Relaxed structures: I41/a CaWO4(112) on P63mc CdS(11-20)

1 cell of CaWO4(112) on 1 of CdS(11-20), with [11-1] along [0001]; the film is strained by +0.4% and −2.7% in the plane and +1.5% along its normal. The learned potential PET-MAD placed the film on the substrate, for up to three pairs of terminations. DFT then relaxed up to 6 Å on each side of the interface, with the rest of the substrate held and the rest of the film rigid, and the same atoms of each slab alone.

The strained slab of I41/a CaWO4(112) alone (12 Ca, 48 O and 12 W atoms), relaxed in r2SCAN+rVV10:
72
Lattice="6.7608 0 0 0 7.1867 0 0 0 33.6" pbc="T T F"
O 0.232 6.507 7.223
O 3.274 6.764 8.156
O 5.51 1.341 8.374
O 2.881 2.469 8.544
W 0.402 6.327 8.917
W 3.874 1.023 8.97
Ca 0.532 2.651 9.111
Ca 3.678 4.644 9.075
O 1.372 4.814 9.121
O 5.559 5.918 9.64
O 1.151 0.579 9.752
O 5.164 3.146 10.299
O 3.852 0.731 10.765
O 1.171 3.091 11.316
O 3.393 4.858 11.388
O 0.775 5.924 11.839
W 5.092 2.721 12.044
Ca 1.783 0.904 12.077
Ca 5.161 6.322 12.068
W 1.81 4.517 12.166
O 6.133 1.301 12.315
O 3.486 2.446 12.81
O 5.767 4.121 12.915
O 3.079 6.564 13.401
O 1.758 4.179 13.928
O 5.847 6.676 14.417
O 1.388 1.172 14.52
O 5.482 2.269 14.983
Ca 3.104 2.678 15.239
Ca 6.461 4.471 15.226
W 3.026 6.275 15.182
W 6.54 0.876 15.282
O 4.081 4.881 15.485
O 1.419 5.978 15.944
O 3.715 0.474 16.053
O 1.046 2.971 16.535
O 6.485 0.585 17.062
O 3.813 3.083 17.551
O 6.115 4.765 17.654
O 3.448 5.862 18.118
W 0.992 2.682 18.317
Ca 4.427 0.877 18.36
W 4.507 4.469 18.417
Ca 1.07 6.271 18.373
O 2.047 1.287 18.619
O 6.146 2.385 19.078
O 1.681 4.067 19.187
O 5.773 6.564 19.669
O 4.451 4.179 20.197
O 1.775 6.622 20.684
O 4.037 1.119 20.79
O 1.393 2.257 21.307
W 5.724 6.223 21.43
Ca 5.748 2.655 21.532
Ca 2.373 4.417 21.542
W 2.437 0.837 21.559
O 0.002 4.821 21.745
O 4.154 5.868 22.218
O 6.347 0.462 22.289
O 3.694 2.828 22.854
O 2.364 0.396 23.297
O 6.385 2.991 23.862
O 1.979 4.826 23.974
Ca 0.247 0.906 24.482
O 6.175 5.933 24.518
Ca 3.867 6.1 24.525
W 3.675 2.538 24.65
W 0.381 4.416 24.708
O 4.663 1.086 25.067
O 2.033 2.208 25.231
O 4.25 3.992 25.465
O 0.545 4.218 26.401
